Relaxed structures from a DFT study of C (P63/mmc); graphitic structure, in shear on (0001) along [1-100]

They can include metastable forms, forms that only their symmetry keeps from distorting, and reference structures, such as a clean host or a free molecule. Many lattices were held, and may come from another functional.

The crystal (C), relaxed in r2SCAN+rVV10 with its shear strain held at 1.4% and its other strains free:
{"group": "C2/m", "cell": {"a": 4.252, "b": 2.455, "c": 6.668, "beta": 90.8}, "sites": [["C", "4i", 0.0001, 0, 0.75], ["C", "4i", 0.1666, 0.5, 0.25]]}

The crystal (C), relaxed in r2SCAN+rVV10 with its shear strain held at 3.5% and its other strains free:
{"group": "C2/m", "cell": {"a": 4.252, "b": 2.455, "c": 6.677, "beta": 92.0}, "sites": [["C", "4i", 0.0009, 0, 0.25], ["C", "4i", 0.1657, 0.5, 0.75]]}

The crystal (C), relaxed in r2SCAN+rVV10 with its shear strain held at 10.5% and its other strains free:
{"group": "C2/m", "cell": {"a": 4.252, "b": 2.455, "c": 6.731, "beta": 95.97}, "sites": [["C", "4i", 0.0406, 0, 0.2487], ["C", "4i", 0.126, 0.5, 0.7512]]}

The crystal (C), relaxed in r2SCAN+rVV10 with its shear strain held at 5.25% and its other strains free:
{"group": "C2/m", "cell": {"a": 4.252, "b": 2.455, "c": 6.685, "beta": 93.0}, "sites": [["C", "4i", 0.0022, 0, 0.2499], ["C", "4i", 0.1644, 0.5, 0.75]]}

The crystal (C), relaxed in r2SCAN+rVV10 with its shear strain held at 6.12% and its other strains free:
{"group": "C2/m", "cell": {"a": 4.252, "b": 2.455, "c": 6.692, "beta": 93.5}, "sites": [["C", "4i", 0.003, 0, 0.7499], ["C", "4i", 0.1636, 0.5, 0.2501]]}

The crystal (C), relaxed in r2SCAN+rVV10 with its shear strain held at 8.75% and its other strains free:
{"group": "C2/m", "cell": {"a": 4.252, "b": 2.455, "c": 6.716, "beta": 94.98}, "sites": [["C", "4i", 0.0199, 0, 0.7491], ["C", "4i", 0.1468, 0.5, 0.2508]]}

The crystal (C), relaxed in r2SCAN+rVV10 with its shear strain held at 7.88% and its other strains free:
{"group": "C2/m", "cell": {"a": 4.252, "b": 2.455, "c": 6.708, "beta": 94.49}, "sites": [["C", "4i", 0.0163, 0, 0.2493], ["C", "4i", 0.1504, 0.5, 0.7507]]}

The crystal (C), relaxed in r2SCAN+rVV10 with its shear strain held at 7.44% and its other strains free:
{"group": "C2/m", "cell": {"a": 4.252, "b": 2.455, "c": 6.704, "beta": 94.24}, "sites": [["C", "4i", 0.0153, 0, 0.7494], ["C", "4i", 0.1514, 0.5, 0.2506]]}

The crystal (C), relaxed in r2SCAN+rVV10 with its shear strain held at 7% and its other strains free:
{"group": "C2/m", "cell": {"a": 4.252, "b": 2.455, "c": 6.7, "beta": 93.99}, "sites": [["C", "4i", 0.0143, 0, 0.2494], ["C", "4i", 0.1524, 0.5, 0.7505]]}

The crystal (C), relaxed in r2SCAN+rVV10 with its shear strain held at 6.56% and its other strains free:
{"group": "C2/m", "cell": {"a": 4.252, "b": 2.455, "c": 6.697, "beta": 93.74}, "sites": [["C", "4i", 0.0038, 0, 0.7499], ["C", "4i", 0.1628, 0.5, 0.2501]]}

The crystal (C), relaxed in rev-vdW-DF2 with its shear strain held at 1.4% and its other strains free:
{"group": "C2/m", "cell": {"a": 4.27, "b": 2.465, "c": 6.656, "beta": 90.8}, "sites": [["C", "4i", 0.0004, 0, 0.25], ["C", "4i", 0.1663, 0.5, 0.75]]}

The crystal (C), relaxed in rev-vdW-DF2 with its shear strain held at 3.5% and its other strains free:
{"group": "C2/m", "cell": {"a": 4.27, "b": 2.465, "c": 6.66, "beta": 92.0}, "sites": [["C", "4i", 0.0022, 0, 0.25], ["C", "4i", 0.1644, 0.5, 0.75]]}

The crystal (C), relaxed in rev-vdW-DF2 with its shear strain held at 7% and its other strains free:
{"group": "C2/m", "cell": {"a": 4.27, "b": 2.465, "c": 6.685, "beta": 93.99}, "sites": [["C", "4i", 0.0112, 0, 0.2496], ["C", "4i", 0.1555, 0.5, 0.7504]]}

The crystal (C), relaxed in rev-vdW-DF2 with its shear strain held at 10.5% and its other strains free:
{"group": "C2/m", "cell": {"a": 4.269, "b": 2.466, "c": 6.718, "beta": 95.97}, "sites": [["C", "4i", 0.0359, 0, 0.2488], ["C", "4i", 0.1307, 0.5, 0.7511]]}

The crystal (C), relaxed in rev-vdW-DF2 with its shear strain held at 5.25% and its other strains free:
{"group": "C2/m", "cell": {"a": 4.27, "b": 2.465, "c": 6.671, "beta": 93.0}, "sites": [["C", "4i", 0.0055, 0, 0.2498], ["C", "4i", 0.1612, 0.5, 0.7501]]}

The crystal (C), relaxed in rev-vdW-DF2 with its shear strain held at 6.12% and its other strains free:
{"group": "C2/m", "cell": {"a": 4.27, "b": 2.465, "c": 6.678, "beta": 93.5}, "sites": [["C", "4i", 0.0078, 0, 0.2498], ["C", "4i", 0.1588, 0.5, 0.7502]]}

The crystal (C), relaxed in rev-vdW-DF2 with its shear strain held at 8.75% and its other strains free:
{"group": "C2/m", "cell": {"a": 4.27, "b": 2.466, "c": 6.701, "beta": 94.98}, "sites": [["C", "4i", 0.0203, 0, 0.2492], ["C", "4i", 0.1463, 0.5, 0.7507]]}

The crystal (C), relaxed in rev-vdW-DF2 with its shear strain held at 7.88% and its other strains free:
{"group": "C2/m", "cell": {"a": 4.27, "b": 2.466, "c": 6.693, "beta": 94.49}, "sites": [["C", "4i", 0.0152, 0, 0.2494], ["C", "4i", 0.1514, 0.5, 0.7505]]}

The crystal (C), relaxed in rev-vdW-DF2 with its shear strain held at 7.44% and its other strains free:
{"group": "C2/m", "cell": {"a": 4.27, "b": 2.466, "c": 6.689, "beta": 94.24}, "sites": [["C", "4i", 0.0131, 0, 0.2495], ["C", "4i", 0.1535, 0.5, 0.7504]]}

The crystal (C), relaxed in rev-vdW-DF2 with its shear strain held at 6.63% and its other strains free:
{"group": "C2/m", "cell": {"a": 4.27, "b": 2.465, "c": 6.682, "beta": 93.79}, "sites": [["C", "4i", 0.0094, 0, 0.2497], ["C", "4i", 0.1572, 0.5, 0.7503]]}

The crystal (C), relaxed in optB88-vdW with its shear strain held at 1.4% and its other strains free:
{"group": "C2/m", "cell": {"a": 4.271, "b": 2.466, "c": 6.709, "beta": 90.8}, "sites": [["C", "4i", 0.0003, 0, 0.75], ["C", "4i", 0.1663, 0.5, 0.25]]}

The crystal (C), relaxed in optB88-vdW with its shear strain held at 3.5% and its other strains free:
{"group": "C2/m", "cell": {"a": 4.271, "b": 2.466, "c": 6.715, "beta": 92.0}, "sites": [["C", "4i", 0.002, 0, 0.75], ["C", "4i", 0.1646, 0.5, 0.25]]}

The crystal (C), relaxed in optB88-vdW with its shear strain held at 10.5% and its other strains free:
{"group": "C2/m", "cell": {"a": 4.27, "b": 2.466, "c": 6.769, "beta": 95.97}, "sites": [["C", "4i", 0.0374, 0, 0.7491], ["C", "4i", 0.1293, 0.5, 0.2508]]}

The crystal (C), relaxed in optB88-vdW with its shear strain held at 5.25% and its other strains free:
{"group": "C2/m", "cell": {"a": 4.271, "b": 2.466, "c": 6.726, "beta": 93.0}, "sites": [["C", "4i", 0.0052, 0, 0.7499], ["C", "4i", 0.1615, 0.5, 0.2501]]}

The crystal (C), relaxed in optB88-vdW with its shear strain held at 6.12% and its other strains free:
{"group": "C2/m", "cell": {"a": 4.271, "b": 2.466, "c": 6.731, "beta": 93.5}, "sites": [["C", "4i", 0.008, 0, 0.7497], ["C", "4i", 0.1586, 0.5, 0.2502]]}

The crystal (C), relaxed in optB88-vdW with its shear strain held at 8.75% and its other strains free:
{"group": "C2/m", "cell": {"a": 4.27, "b": 2.466, "c": 6.755, "beta": 94.99}, "sites": [["C", "4i", 0.021, 0, 0.7493], ["C", "4i", 0.1456, 0.5, 0.2506]]}

The crystal (C), relaxed in optB88-vdW with its shear strain held at 7.88% and its other strains free:
{"group": "C2/m", "cell": {"a": 4.27, "b": 2.466, "c": 6.746, "beta": 94.49}, "sites": [["C", "4i", 0.0156, 0, 0.7495], ["C", "4i", 0.151, 0.5, 0.2505]]}

The crystal (C), relaxed in optB88-vdW with its shear strain held at 7.44% and its other strains free:
{"group": "C2/m", "cell": {"a": 4.271, "b": 2.466, "c": 6.743, "beta": 94.25}, "sites": [["C", "4i", 0.0135, 0, 0.7496], ["C", "4i", 0.1531, 0.5, 0.2504]]}

The crystal (C), relaxed in optB88-vdW with its shear strain held at 7% and its other strains free:
{"group": "C2/m", "cell": {"a": 4.271, "b": 2.466, "c": 6.738, "beta": 94.0}, "sites": [["C", "4i", 0.0115, 0, 0.7496], ["C", "4i", 0.1552, 0.5, 0.2504]]}

The crystal (C), relaxed in optB88-vdW with its shear strain held at 6.62% and its other strains free:
{"group": "C2/m", "cell": {"a": 4.271, "b": 2.466, "c": 6.736, "beta": 93.78}, "sites": [["C", "4i", 0.0099, 0, 0.7497], ["C", "4i", 0.1568, 0.5, 0.2503]]}
